Relaxed surfaces of Mg2RhZn3 (R-3m)

Miller indices refer to the conventional cell with roughly a = 5.1 Å, c = 12.9 Å. A slab's termination, or an adsorbate's site, needn't be the most stable one. Unless it was free, the lattice is the bulk crystal's, which may come from another functional.

A (10-11) slab (12 Mg, 6 Rh and 18 Zn atoms), relaxed in RPBE:
36
Lattice="5.1638 0 0 0 9.1724 0 0 0 27.0274" pbc="T T F"
Zn 2.582 5.9 7.151
Mg 0 4.547 7.995
Mg 2.582 9.074 7.985
Zn 1.27 2.235 9.127
Zn 3.893 2.235 9.127
Rh 2.582 4.558 9.278
Zn 1.289 6.894 9.285
Zn 3.874 6.894 9.285
Rh 0 0.002 9.386
Mg 2.582 0.056 10.944
Mg 0 4.623 10.936
Zn 2.582 2.96 11.343
Zn 0 7.603 11.425
Mg 0 1.405 11.944
Mg 2.582 5.995 11.96
Rh 2.582 1.454 13.514
Zn 1.297 3.741 13.483
Zn 3.867 3.741 13.483
Rh 0 6.04 13.514
Zn 1.297 8.339 13.544
Zn 3.867 8.339 13.544
Mg 0 1.502 15.084
Mg 2.582 6.084 15.067
Zn 0 4.477 15.602
Zn 2.582 9.119 15.685
Mg 2.582 2.851 16.084
Mg 0 7.457 16.092
Rh 0 2.905 17.642
Zn 1.289 5.185 17.742
Zn 3.874 5.185 17.742
Rh 2.582 7.521 17.75
Zn 1.27 0.672 17.9
Zn 3.893 0.672 17.9
Mg 2.582 3.005 19.043
Mg 0 7.532 19.032
Zn 2.582 6.179 19.877

A (10-11) slab with H added as an adsorbate (1 H, 24 Mg, 12 Rh and 36 Zn atoms), relaxed in RPBE with the first 42 atoms held:
73
Lattice="-10.3275 0 0 -5.1638 -9.1724 0 0 0 27.0274" pbc="T T F"
Zn -7.746 -3.272 5.901
Zn -2.582 -3.272 5.901
Mg -10.328 -4.625 6.745
Mg -5.164 -4.625 6.745
Mg -7.746 -0.098 6.735
Mg -2.582 -0.098 6.735
Zn -14.221 -6.937 7.877
Zn -11.598 -6.937 7.877
Zn -9.057 -6.937 7.877
Zn -6.434 -6.937 7.877
Rh -12.909 -4.614 8.028
Rh -7.746 -4.614 8.028
Zn -9.038 -2.278 8.035
Zn -6.453 -2.278 8.035
Zn -3.874 -2.278 8.035
Zn -1.289 -2.278 8.035
Rh -10.328 -9.171 8.136
Rh -5.164 -9.171 8.136
Mg -12.909 -9.117 9.694
Mg -7.746 -9.117 9.694
Mg -10.328 -4.55 9.686
Mg -5.164 -4.55 9.686
Zn -12.909 -6.212 10.093
Zn -7.746 -6.212 10.093
Zn -10.328 -1.57 10.175
Zn -5.164 -1.57 10.175
Mg -10.328 -7.767 10.694
Mg -5.164 -7.767 10.694
Mg -7.746 -3.177 10.71
Mg -2.582 -3.177 10.71
Zn -11.625 -5.432 12.233
Zn -9.031 -5.432 12.233
Zn -6.461 -5.432 12.233
Zn -3.867 -5.432 12.233
Rh -12.909 -7.719 12.264
Rh -7.746 -7.719 12.264
Rh -10.328 -3.133 12.264
Rh -5.164 -3.133 12.264
Zn -9.031 -0.834 12.294
Zn -6.461 -0.834 12.294
Zn -3.867 -0.834 12.294
Zn -1.297 -0.834 12.294
Mg -10.328 -7.673 13.83
Mg -5.163 -7.673 13.83
Mg -7.746 -3.082 13.82
Mg -2.582 -3.084 13.797
Zn -10.301 -4.693 14.34
Zn -5.19 -4.693 14.34
Zn -7.746 -0.044 14.44
Zn -2.582 -0.105 14.47
Mg -7.746 -6.342 14.833
Mg -10.317 -1.712 14.846
Mg -5.174 -1.712 14.846
Mg -12.909 -6.322 14.882
Rh -10.324 -6.268 16.377
Rh -5.167 -6.268 16.377
Zn -11.607 -3.976 16.406
Zn -3.884 -3.976 16.406
Zn -9.038 -3.989 16.516
Zn -6.453 -3.989 16.516
Rh -7.746 -1.636 16.496
Rh -2.582 -1.689 16.593
Zn -14.216 -8.48 16.676
Zn -11.603 -8.48 16.676
Zn -9.057 -8.513 16.676
Zn -6.435 -8.513 16.676
Mg -7.746 -6.175 17.778
Mg -10.361 -1.65 17.786
Mg -5.13 -1.65 17.786
Mg -12.909 -6.079 17.884
Zn -2.582 -3.18 18.624
Zn -7.746 -2.943 18.626
H -12.909 -4.649 19.425

A (10-11) slab with H added as an adsorbate (1 H, 24 Mg, 12 Rh and 36 Zn atoms), relaxed in RPBE with the first 42 atoms held:
73
Lattice="-10.3275 0 0 -5.1638 -9.1724 0 0 0 27.0274" pbc="T T F"
Zn -7.746 -3.272 5.901
Zn -2.582 -3.272 5.901
Mg -10.328 -4.625 6.745
Mg -5.164 -4.625 6.745
Mg -7.746 -0.098 6.735
Mg -2.582 -0.098 6.735
Zn -14.221 -6.937 7.877
Zn -11.598 -6.937 7.877
Zn -9.057 -6.937 7.877
Zn -6.434 -6.937 7.877
Rh -12.909 -4.614 8.028
Rh -7.746 -4.614 8.028
Zn -9.038 -2.278 8.035
Zn -6.453 -2.278 8.035
Zn -3.874 -2.278 8.035
Zn -1.289 -2.278 8.035
Rh -10.328 -9.171 8.136
Rh -5.164 -9.171 8.136
Mg -12.909 -9.117 9.694
Mg -7.746 -9.117 9.694
Mg -10.328 -4.55 9.686
Mg -5.164 -4.55 9.686
Zn -12.909 -6.212 10.093
Zn -7.746 -6.212 10.093
Zn -10.328 -1.57 10.175
Zn -5.164 -1.57 10.175
Mg -10.328 -7.767 10.694
Mg -5.164 -7.767 10.694
Mg -7.746 -3.177 10.71
Mg -2.582 -3.177 10.71
Zn -11.625 -5.432 12.233
Zn -9.031 -5.432 12.233
Zn -6.461 -5.432 12.233
Zn -3.867 -5.432 12.233
Rh -12.909 -7.719 12.264
Rh -7.746 -7.719 12.264
Rh -10.328 -3.133 12.264
Rh -5.164 -3.133 12.264
Zn -9.031 -0.834 12.294
Zn -6.461 -0.834 12.294
Zn -3.867 -0.834 12.294
Zn -1.297 -0.834 12.294
Mg -10.321 -7.667 13.83
Mg -5.171 -7.667 13.83
Mg -7.746 -3.088 13.817
Mg -2.582 -3.089 13.826
Zn -10.354 -4.678 14.363
Zn -5.138 -4.678 14.363
Zn -7.746 -0.054 14.423
Zn -2.582 -0.087 14.453
Mg -12.91 -6.309 14.825
Mg -7.746 -6.324 14.837
Mg -10.332 -1.717 14.832
Mg -5.16 -1.717 14.832
Rh -10.336 -6.256 16.396
Rh -5.157 -6.256 16.396
Zn -9.044 -3.984 16.495
Zn -6.449 -3.984 16.494
Rh -7.746 -1.644 16.486
Zn -14.229 -8.497 16.612
Zn -11.592 -8.497 16.612
Zn -11.627 -3.969 16.552
Zn -3.866 -3.969 16.552
Rh -2.583 -1.666 16.568
Zn -9.049 -8.497 16.674
Zn -6.444 -8.497 16.674
Mg -12.911 -6.207 17.757
Mg -7.746 -6.156 17.786
Mg -10.333 -1.611 17.754
Mg -5.159 -1.611 17.754
Zn -7.746 -2.97 18.61
Zn -2.583 -2.824 18.783
H -2.582 -3.518 20.194

A (10-11) slab with H added as an adsorbate (1 H, 24 Mg, 12 Rh and 36 Zn atoms), relaxed in RPBE with the first 42 atoms held:
73
Lattice="-10.3275 0 0 -5.1638 -9.1724 0 0 0 27.0274" pbc="T T F"
Zn -7.746 -3.272 5.901
Zn -2.582 -3.272 5.901
Mg -10.328 -4.625 6.745
Mg -5.164 -4.625 6.745
Mg -7.746 -0.098 6.735
Mg -2.582 -0.098 6.735
Zn -14.221 -6.937 7.877
Zn -11.598 -6.937 7.877
Zn -9.057 -6.937 7.877
Zn -6.434 -6.937 7.877
Rh -12.909 -4.614 8.028
Rh -7.746 -4.614 8.028
Zn -9.038 -2.278 8.035
Zn -6.453 -2.278 8.035
Zn -3.874 -2.278 8.035
Zn -1.289 -2.278 8.035
Rh -10.328 -9.171 8.136
Rh -5.164 -9.171 8.136
Mg -12.909 -9.117 9.694
Mg -7.746 -9.117 9.694
Mg -10.328 -4.55 9.686
Mg -5.164 -4.55 9.686
Zn -12.909 -6.212 10.093
Zn -7.746 -6.212 10.093
Zn -10.328 -1.57 10.175
Zn -5.164 -1.57 10.175
Mg -10.328 -7.767 10.694
Mg -5.164 -7.767 10.694
Mg -7.746 -3.177 10.71
Mg -2.582 -3.177 10.71
Zn -11.625 -5.432 12.233
Zn -9.031 -5.432 12.233
Zn -6.461 -5.432 12.233
Zn -3.867 -5.432 12.233
Rh -12.909 -7.719 12.264
Rh -7.746 -7.719 12.264
Rh -10.328 -3.133 12.264
Rh -5.164 -3.133 12.264
Zn -9.031 -0.834 12.294
Zn -6.461 -0.834 12.294
Zn -3.867 -0.834 12.294
Zn -1.297 -0.834 12.294
Mg -10.324 -7.666 13.831
Mg -5.164 -7.669 13.81
Mg -7.743 -3.09 13.812
Mg -2.586 -3.089 13.808
Zn -10.331 -4.682 14.359
Zn -5.17 -4.735 14.362
Zn -7.727 -0.052 14.419
Zn -2.587 -0.045 14.425
Mg -12.902 -6.307 14.823
Mg -7.746 -6.304 14.831
Mg -10.331 -1.706 14.832
Mg -5.161 -1.718 14.833
Rh -10.336 -6.245 16.405
Zn -3.865 -3.927 16.448
Rh -5.132 -6.237 16.546
Zn -11.615 -3.968 16.518
Zn -9.038 -3.972 16.499
Zn -6.452 -3.942 16.469
Rh -7.743 -1.623 16.509
Rh -2.581 -1.617 16.507
Zn -14.229 -8.515 16.573
Zn -11.605 -8.472 16.647
Zn -9.055 -8.466 16.641
Zn -6.437 -8.487 16.618
Mg -12.939 -6.142 17.768
Mg -7.715 -6.132 17.785
Mg -10.318 -1.628 17.763
Mg -5.165 -1.596 17.768
H -4.793 -6.286 18.156
Zn -7.737 -2.986 18.623
Zn -2.577 -2.936 18.634

A (10-11) slab (8 Mg, 4 Rh and 12 Zn atoms), relaxed in RPBE:
24
Lattice="5.1638 0 0 0 9.1724 0 0 0 22.7983" pbc="T T F"
Zn 2.582 6.044 7.173
Mg 0 4.612 8.002
Mg 2.582 9.062 7.952
Zn 1.269 2.265 9.068
Zn 3.894 2.265 9.068
Rh 2.582 4.58 9.288
Zn 1.281 6.928 9.298
Zn 3.882 6.928 9.298
Rh 0 0.028 9.412
Mg 2.582 0.045 10.938
Mg 0 4.625 10.94
Zn 2.582 2.981 11.311
Zn 0 7.645 11.487
Mg 0 1.408 11.86
Mg 2.582 6.001 11.858
Rh 2.582 1.425 13.387
Zn 1.3 3.698 13.5
Zn 3.863 3.698 13.5
Rh 0 6.046 13.51
Zn 1.312 8.361 13.731
Zn 3.851 8.361 13.731
Mg 0 1.564 14.846
Mg 2.582 6.014 14.796
Zn 0 4.582 15.625

A (10-11) slab with H added as an adsorbate (1 H, 8 Mg, 4 Rh and 12 Zn atoms), relaxed in RPBE with the first 15 atoms held:
25
Lattice="5.1638 0 0 0 9.1724 0 0 0 22.7983" pbc="T T F"
Zn 2.582 6.044 5.923
Mg 2.582 9.062 6.702
Mg 0 4.612 6.752
Zn 1.269 2.265 7.818
Zn 3.894 2.265 7.818
Rh 2.582 4.58 8.038
Zn 1.281 6.928 8.048
Zn 3.882 6.928 8.048
Rh 0 0.028 8.162
Mg 2.582 0.045 9.688
Mg 0 4.625 9.69
Zn 2.582 2.981 10.061
Zn 0 7.645 10.237
Mg 0 1.408 10.61
Mg 2.582 6.001 10.608
Rh 2.582 1.469 12.158
Zn 1.308 3.747 12.198
Zn 3.856 3.747 12.198
Rh 0 6.052 12.314
Zn 1.304 8.417 12.489
Zn 3.86 8.417 12.489
Mg 2.582 6.062 13.546
Mg 0 1.67 13.667
Zn 5.163 4.604 14.39
H 0 3.165 15.217

A (10-11) slab with H added as an adsorbate (1 H, 8 Mg, 4 Rh and 12 Zn atoms), relaxed in RPBE with the first 15 atoms held:
25
Lattice="5.1638 0 0 0 9.1724 0 0 0 22.7983" pbc="T T F"
Zn 2.582 6.044 5.923
Mg 2.582 9.062 6.702
Mg 0 4.612 6.752
Zn 1.269 2.265 7.818
Zn 3.894 2.265 7.818
Rh 2.582 4.58 8.038
Zn 1.281 6.928 8.048
Zn 3.882 6.928 8.048
Rh 0 0.028 8.162
Mg 2.582 0.045 9.688
Mg 0 4.625 9.69
Zn 2.582 2.981 10.061
Zn 0 7.645 10.237
Mg 0 1.408 10.61
Mg 2.582 6.001 10.608
Zn 3.861 3.747 12.238
Zn 1.295 3.765 12.207
Rh 2.556 1.464 12.325
Rh 5.16 6.08 12.3
Zn 1.323 8.361 12.41
Zn 3.867 8.389 12.456
Mg 0.005 1.628 13.604
Mg 2.579 6.053 13.551
H 2.161 1.355 13.921
Zn 5.15 4.612 14.4

A (10-11) slab with OH added as an adsorbate (1 H, 8 Mg, 1 O, 4 Rh and 12 Zn atoms), relaxed in RPBE with the first 15 atoms held:
26
Lattice="5.1638 0 0 0 9.1724 0 0 0 22.7983" pbc="T T F"
Zn 2.582 6.044 5.923
Mg 2.582 9.062 6.702
Mg 0 4.612 6.752
Zn 1.269 2.265 7.818
Zn 3.894 2.265 7.818
Rh 2.582 4.58 8.038
Zn 1.281 6.928 8.048
Zn 3.882 6.928 8.048
Rh 0 0.028 8.162
Mg 2.582 0.045 9.688
Mg 0 4.625 9.69
Zn 2.582 2.981 10.061
Zn 0 7.645 10.237
Mg 0 1.408 10.61
Mg 2.582 6.001 10.608
Rh 2.582 1.462 12.137
Zn 1.31 3.737 12.208
Zn 3.866 3.732 12.208
Rh 0.004 6.05 12.316
Zn 1.311 8.416 12.464
Zn 3.867 8.425 12.469
Mg 2.587 6.08 13.528
Mg 0.039 1.627 13.705
Zn 0.005 4.686 14.406
O 0.006 2.875 15.308
H 4.448 2.792 15.953

A (10-11) slab with OH added as an adsorbate (1 H, 8 Mg, 1 O, 4 Rh and 12 Zn atoms), relaxed in RPBE with the first 15 atoms held:
26
Lattice="5.1638 0 0 0 9.1724 0 0 0 22.7983" pbc="T T F"
Zn 2.582 6.044 5.923
Mg 2.582 9.062 6.702
Mg 0 4.612 6.752
Zn 1.269 2.265 7.818
Zn 3.894 2.265 7.818
Rh 2.582 4.58 8.038
Zn 1.281 6.928 8.048
Zn 3.882 6.928 8.048
Rh 0 0.028 8.162
Mg 2.582 0.045 9.688
Mg 0 4.625 9.69
Zn 2.582 2.981 10.061
Zn 0 7.645 10.237
Mg 0 1.408 10.61
Mg 2.582 6.001 10.608
Rh 2.582 1.453 12.151
Rh 0 6.036 12.214
Zn 1.297 3.731 12.289
Zn 3.867 3.731 12.289
Zn 1.315 8.368 12.436
Zn 3.849 8.368 12.436
Mg 0 1.533 13.557
Mg 2.582 6.095 13.658
Zn 0 4.858 14.464
O 2.582 5.345 15.435
H 2.582 5.817 16.281

A (21-31) slab (20 Mg, 10 Rh and 30 Zn atoms), relaxed in RPBE:
60
Lattice="5.263 0 0 0.5899 22.7066 0 0 0 22.7208" pbc="T T F"
Zn 4.338 5.085 7.258
Mg 4.192 9.658 7.668
Mg 1.866 21.148 7.694
Zn 2.712 7.14 7.901
Zn 4.048 12.963 7.93
Zn 5.685 18.555 7.886
Zn 1.15 1.679 8.054
Rh 5.385 7.189 8.314
Rh 3.065 18.67 8.281
Mg 4.261 15.973 8.534
Mg 1.467 4.568 8.75
Zn 1.583 9.267 8.698
Zn 4.518 20.707 8.688
Mg 1.599 13.957 9.074
Mg 3.962 2.652 9.173
Zn 1.657 16.894 9.412
Zn 0.361 11.388 9.542
Zn 2.698 0.107 9.621
Rh 2.975 11.31 9.633
Rh 0.04 0.003 9.71
Zn 3.979 5.667 9.769
Mg 4.224 8.678 10.439
Zn 4.325 13.445 10.435
Mg 1.909 20.031 10.402
Zn 1.411 2.103 10.653
Mg 4.321 18.186 10.688
Mg 1.38 6.866 10.806
Zn 3.019 15.529 11.265
Rh 5.652 15.524 11.262
Zn 1.562 9.853 11.36
Zn 4.488 21.206 11.36
Rh 2.734 4.181 11.459
Zn 5.367 4.176 11.456
Mg 1.743 12.839 11.915
Mg 4.065 1.519 12.033
Zn 1.712 17.602 12.068
Zn 4.061 6.26 12.286
Mg 4.162 11.027 12.282
Mg 1.804 22.38 12.318
Zn 4.407 14.038 12.951
Rh 3.083 19.702 13.01
Rh 5.411 8.395 13.088
Zn 5.688 19.598 13.1
Zn 2.762 8.317 13.179
Zn 1.466 2.811 13.308
Mg 4.425 17.053 13.548
Mg 1.524 5.748 13.647
Zn 1.54 10.438 14.023
Mg 1.657 15.137 13.971
Zn 4.458 21.705 14.033
Mg 4.126 3.732 14.187
Rh 0.058 1.035 14.44
Rh 3.001 12.516 14.407
Zn 1.973 18.026 14.667
Zn 2.701 1.15 14.835
Zn 4.338 6.742 14.791
Zn 0.412 12.565 14.82
Mg 1.847 21.264 15.026
Mg 4.194 10.047 15.053
Zn 4.048 14.621 15.462

A (21-31) slab with H added as an adsorbate (1 H, 20 Mg, 10 Rh and 30 Zn atoms), relaxed in RPBE with the first 35 atoms held:
61
Lattice="5.263 0 0 0.5899 22.7066 0 0 0 22.7208" pbc="T T F"
Zn 4.338 5.085 6.008
Mg 4.192 9.658 6.418
Mg 1.866 21.148 6.444
Zn 5.685 18.555 6.636
Zn 2.712 7.14 6.651
Zn 4.048 12.963 6.68
Zn 1.15 1.679 6.804
Rh 3.065 18.67 7.031
Rh 5.385 7.189 7.064
Mg 4.261 15.973 7.284
Zn 1.583 9.267 7.448
Zn 4.518 20.707 7.438
Mg 1.467 4.568 7.5
Mg 1.599 13.957 7.824
Mg 3.962 2.652 7.923
Zn 1.657 16.894 8.162
Zn 0.361 11.388 8.292
Zn 2.698 0.107 8.371
Rh 2.975 11.31 8.383
Rh 0.04 0.003 8.46
Zn 3.979 5.667 8.519
Mg 4.224 8.678 9.189
Zn 4.325 13.445 9.185
Mg 1.909 20.031 9.152
Zn 1.411 2.103 9.403
Mg 4.321 18.186 9.438
Mg 1.38 6.866 9.556
Zn 3.019 15.529 10.015
Rh 5.652 15.524 10.012
Zn 1.562 9.853 10.11
Zn 4.488 21.206 10.11
Rh 2.734 4.181 10.209
Zn 5.367 4.176 10.206
Mg 1.743 12.839 10.665
Mg 4.065 1.519 10.783
Zn 1.713 17.602 10.817
Zn 4.064 6.268 11.033
Mg 4.167 11.03 11.029
Mg 1.802 22.379 11.064
Zn 4.387 14.004 11.687
Zn 5.683 19.598 11.838
Rh 3.077 19.713 11.758
Zn 2.762 8.327 11.938
Rh 5.409 8.407 11.878
Zn 1.464 2.811 12.058
Mg 4.417 17.052 12.284
Mg 1.528 5.749 12.392
Zn 1.518 10.486 12.676
Mg 1.641 15.161 12.694
Zn 4.458 21.707 12.782
Mg 4.123 3.748 12.923
Rh 0.06 1.034 13.196
Rh 3.07 12.453 13.31
Zn 1.974 18.038 13.418
Zn 4.348 6.73 13.544
Zn 2.704 1.155 13.596
Zn 0.473 12.645 13.574
Mg 4.218 10.042 13.808
Mg 1.846 21.259 13.778
Zn 4.03 14.693 14.165
H 3.059 11.579 14.723

A (21-31) slab with OH added as an adsorbate (1 H, 20 Mg, 1 O, 10 Rh and 30 Zn atoms), relaxed in RPBE with the first 35 atoms held:
62
Lattice="5.263 0 0 0.5899 22.7066 0 0 0 22.7208" pbc="T T F"
Zn 4.338 5.085 6.008
Mg 4.192 9.658 6.418
Mg 1.866 21.148 6.444
Zn 5.685 18.555 6.636
Zn 2.712 7.14 6.651
Zn 4.048 12.963 6.68
Zn 1.15 1.679 6.804
Rh 3.065 18.67 7.031
Rh 5.385 7.189 7.064
Mg 4.261 15.973 7.284
Zn 1.583 9.267 7.448
Zn 4.518 20.707 7.438
Mg 1.467 4.568 7.5
Mg 1.599 13.957 7.824
Mg 3.962 2.652 7.923
Zn 1.657 16.894 8.162
Zn 0.361 11.388 8.292
Zn 2.698 0.107 8.371
Rh 2.975 11.31 8.383
Rh 0.04 0.003 8.46
Zn 3.979 5.667 8.519
Mg 4.224 8.678 9.189
Zn 4.325 13.445 9.185
Mg 1.909 20.031 9.152
Zn 1.411 2.103 9.403
Mg 4.321 18.186 9.438
Mg 1.38 6.866 9.556
Zn 3.019 15.529 10.015
Rh 5.652 15.524 10.012
Zn 1.562 9.853 10.11
Zn 4.488 21.206 10.11
Rh 2.734 4.181 10.209
Zn 5.367 4.176 10.206
Mg 1.743 12.839 10.665
Mg 4.065 1.519 10.783
Zn 1.713 17.602 10.811
Zn 4.106 6.266 11.025
Mg 4.173 11.04 11.022
Mg 1.799 22.379 11.068
Zn 4.413 14.03 11.694
Zn 2.81 8.351 11.837
Zn 5.684 19.596 11.841
Rh 3.078 19.703 11.757
Rh 5.449 8.363 11.882
Zn 1.407 2.766 12.02
Mg 4.423 17.045 12.282
Mg 1.615 5.719 12.425
Mg 1.661 15.139 12.707
Zn 1.571 10.442 12.761
Zn 4.441 21.698 12.784
Mg 4.022 3.681 12.94
Rh 5.279 1.032 13.208
Rh 3.016 12.511 13.159
Zn 1.978 18.027 13.41
Zn 2.653 1.128 13.597
Zn 4.481 6.932 13.649
Zn 0.43 12.572 13.57
Mg 4.208 10.075 13.802
Mg 1.828 21.253 13.779
O 3.069 5.276 13.949
Zn 4.053 14.621 14.201
H 2.759 5.144 14.862

A (21-31) slab (24 Mg, 12 Rh and 36 Zn atoms), relaxed in RPBE:
72
Lattice="5.263 0 0 0.5899 22.7066 0 0 0 24.3969" pbc="T T F"
Zn 4.332 5.091 7.282
Mg 1.858 21.119 7.63
Mg 4.189 9.709 7.674
Zn 2.728 7.173 7.898
Zn 5.699 18.531 7.877
Zn 1.099 1.684 7.997
Zn 4.056 12.985 8.008
Rh 5.397 7.22 8.294
Rh 3.078 18.641 8.266
Mg 4.265 15.939 8.593
Zn 4.516 20.696 8.634
Mg 1.467 4.59 8.739
Zn 1.584 9.305 8.663
Mg 1.592 13.941 9.143
Mg 3.947 2.673 9.168
Zn 1.668 16.879 9.434
Zn 2.689 0.103 9.564
Zn 0.342 11.395 9.587
Rh 0.039 0.001 9.654
Rh 2.96 11.319 9.693
Zn 3.991 5.72 9.786
Mg 4.243 8.686 10.434
Mg 1.939 20.053 10.353
Zn 1.389 2.085 10.584
Zn 4.318 13.406 10.578
Mg 4.339 18.183 10.694
Mg 1.391 6.836 10.828
Zn 1.55 9.812 11.304
Zn 3.015 15.514 11.323
Rh 5.652 15.521 11.311
Zn 4.492 21.218 11.274
Rh 2.72 4.183 11.424
Zn 5.35 4.168 11.419
Mg 4.037 1.518 12.029
Mg 1.704 12.859 12.005
Zn 1.746 17.634 12.04
Zn 4.107 6.247 12.357
Mg 4.149 11.022 12.392
Mg 1.816 22.363 12.368
Rh 3.133 19.698 12.973
Zn 5.766 19.713 12.978
Zn 1.361 2.663 13.122
Zn 2.838 8.367 13.074
Rh 5.464 8.36 13.086
Zn 4.303 14.069 13.093
Mg 4.462 17.045 13.569
Mg 1.514 5.698 13.703
Zn 1.535 10.475 13.819
Zn 4.464 21.796 13.813
Mg 3.914 3.828 14.044
Mg 1.61 15.195 13.962
Zn 1.862 18.161 14.611
Rh 5.224 1.173 14.743
Rh 2.893 12.561 14.704
Zn 2.574 1.072 14.833
Zn 5.511 12.486 14.81
Zn 4.185 7.002 14.963
Mg 1.905 21.208 15.229
Mg 4.261 9.94 15.254
Zn 4.269 14.576 15.734
Mg 4.386 19.291 15.658
Zn 1.337 3.185 15.763
Mg 1.588 7.942 15.804
Rh 2.775 5.24 16.131
Rh 0.456 16.661 16.103
Zn 1.797 10.896 16.389
Zn 4.754 22.197 16.4
Zn 0.153 5.35 16.52
Zn 3.125 16.708 16.499
Mg 1.664 14.172 16.723
Mg 3.995 2.762 16.767
Zn 1.521 18.79 17.115

A (21-31) slab with H added as an adsorbate (1 H, 48 Mg, 24 Rh and 72 Zn atoms), relaxed in RPBE with the first 74 atoms held:
145
Lattice="10.526 0 0 0.5899 22.7066 0 0 0 24.3969" pbc="T T F"
Zn 4.332 5.091 6.032
Zn 9.595 5.091 6.032
Mg 4.189 9.709 6.424
Mg 9.452 9.709 6.424
Mg 1.858 21.119 6.38
Mg 7.121 21.119 6.38
Zn 2.728 7.173 6.648
Zn 7.991 7.173 6.648
Zn 5.699 18.531 6.627
Zn 10.962 18.531 6.627
Zn 1.099 1.684 6.747
Zn 6.362 1.684 6.747
Zn 4.056 12.985 6.758
Zn 9.319 12.985 6.758
Rh 5.397 7.22 7.044
Rh 10.66 7.22 7.044
Rh 3.078 18.641 7.016
Rh 8.341 18.641 7.016
Mg 4.265 15.939 7.343
Mg 9.528 15.939 7.343
Zn 1.584 9.305 7.413
Zn 6.847 9.305 7.413
Zn 4.516 20.696 7.384
Zn 9.779 20.696 7.384
Mg 1.467 4.59 7.489
Mg 6.73 4.59 7.489
Mg 3.947 2.673 7.918
Mg 9.211 2.673 7.918
Mg 1.592 13.941 7.893
Mg 6.855 13.941 7.893
Zn 1.668 16.879 8.184
Zn 6.931 16.879 8.184
Zn 2.689 0.103 8.314
Zn 7.952 0.103 8.314
Zn 0.342 11.395 8.337
Zn 5.605 11.395 8.337
Rh 0.039 0.001 8.404
Rh 5.302 0.001 8.404
Rh 2.96 11.319 8.443
Rh 8.223 11.319 8.443
Zn 3.991 5.72 8.536
Zn 9.254 5.72 8.536
Mg 1.939 20.053 9.103
Mg 7.202 20.053 9.103
Mg 4.243 8.686 9.184
Mg 9.506 8.686 9.184
Zn 1.389 2.085 9.334
Zn 6.652 2.085 9.334
Zn 4.318 13.406 9.328
Zn 9.581 13.406 9.328
Mg 4.339 18.183 9.444
Mg 9.602 18.183 9.444
Mg 1.391 6.836 9.578
Mg 6.654 6.836 9.578
Zn 4.492 21.218 10.024
Zn 9.755 21.218 10.024
Zn 1.55 9.812 10.054
Zn 6.813 9.812 10.054
Zn 3.015 15.514 10.073
Rh 5.652 15.521 10.061
Zn 8.278 15.514 10.073
Rh 10.915 15.521 10.061
Rh 2.72 4.183 10.174
Zn 5.35 4.168 10.169
Rh 7.983 4.183 10.174
Zn 10.613 4.168 10.169
Mg 4.037 1.518 10.779
Mg 9.3 1.518 10.779
Mg 1.704 12.859 10.755
Mg 6.967 12.859 10.755
Zn 1.746 17.634 10.79
Zn 7.009 17.634 10.79
Zn 4.107 6.247 11.107
Zn 9.37 6.247 11.107
Mg 4.152 11.016 11.141
Mg 9.415 11.023 11.141
Mg 1.814 22.363 11.118
Mg 7.078 22.361 11.117
Rh 3.141 19.694 11.72
Zn 5.767 19.709 11.734
Rh 8.395 19.692 11.73
Zn 11.031 19.713 11.725
Zn 2.839 8.369 11.825
Rh 5.465 8.361 11.834
Zn 8.102 8.368 11.821
Rh 10.727 8.363 11.837
Zn 4.309 14.053 11.815
Zn 9.565 14.066 11.838
Zn 1.361 2.663 11.872
Zn 6.622 2.663 11.873
Mg 4.466 17.051 12.316
Mg 9.722 17.051 12.317
Mg 1.515 5.697 12.448
Mg 6.778 5.698 12.449
Zn 1.536 10.481 12.564
Zn 6.801 10.476 12.57
Zn 4.465 21.794 12.563
Zn 9.724 21.795 12.56
Mg 1.598 15.202 12.703
Mg 6.878 15.194 12.709
Mg 3.913 3.825 12.79
Mg 9.176 3.826 12.79
Zn 7.1 18.139 13.369
Zn 1.871 18.164 13.356
Rh 5.222 1.173 13.495
Rh 10.483 1.175 13.492
Rh 2.897 12.566 13.468
Rh 8.146 12.577 13.474
Zn 2.572 1.069 13.577
Zn 7.833 1.068 13.582
Zn 5.508 12.493 13.564
Zn 10.77 12.485 13.558
Zn 4.187 6.997 13.709
Zn 9.449 6.999 13.711
Mg 4.264 9.935 14.001
Mg 9.525 9.938 13.998
Mg 1.902 21.21 13.973
Mg 7.167 21.197 13.971
Zn 4.223 14.628 14.369
Mg 4.378 19.302 14.408
Mg 9.649 19.297 14.389
Zn 1.338 3.181 14.514
Zn 6.601 3.182 14.517
Mg 1.591 7.94 14.549
Mg 6.852 7.945 14.549
Zn 9.552 14.588 14.469
Rh 2.776 5.237 14.879
Rh 8.039 5.238 14.88
Rh 0.477 16.667 14.862
Rh 5.764 16.58 14.983
Zn 1.803 10.883 15.135
Zn 7.068 10.894 15.14
Zn 10.011 22.191 15.143
Zn 8.438 16.737 15.244
Zn 4.757 22.194 15.15
Zn 0.155 5.348 15.272
Zn 5.419 5.349 15.272
Zn 3.135 16.751 15.268
Mg 3.997 2.759 15.516
Mg 9.261 2.758 15.515
Mg 1.656 14.184 15.468
Mg 6.97 14.163 15.464
Zn 1.512 18.816 15.854
Zn 6.75 18.798 15.874
H 5.7 15.61 16.333
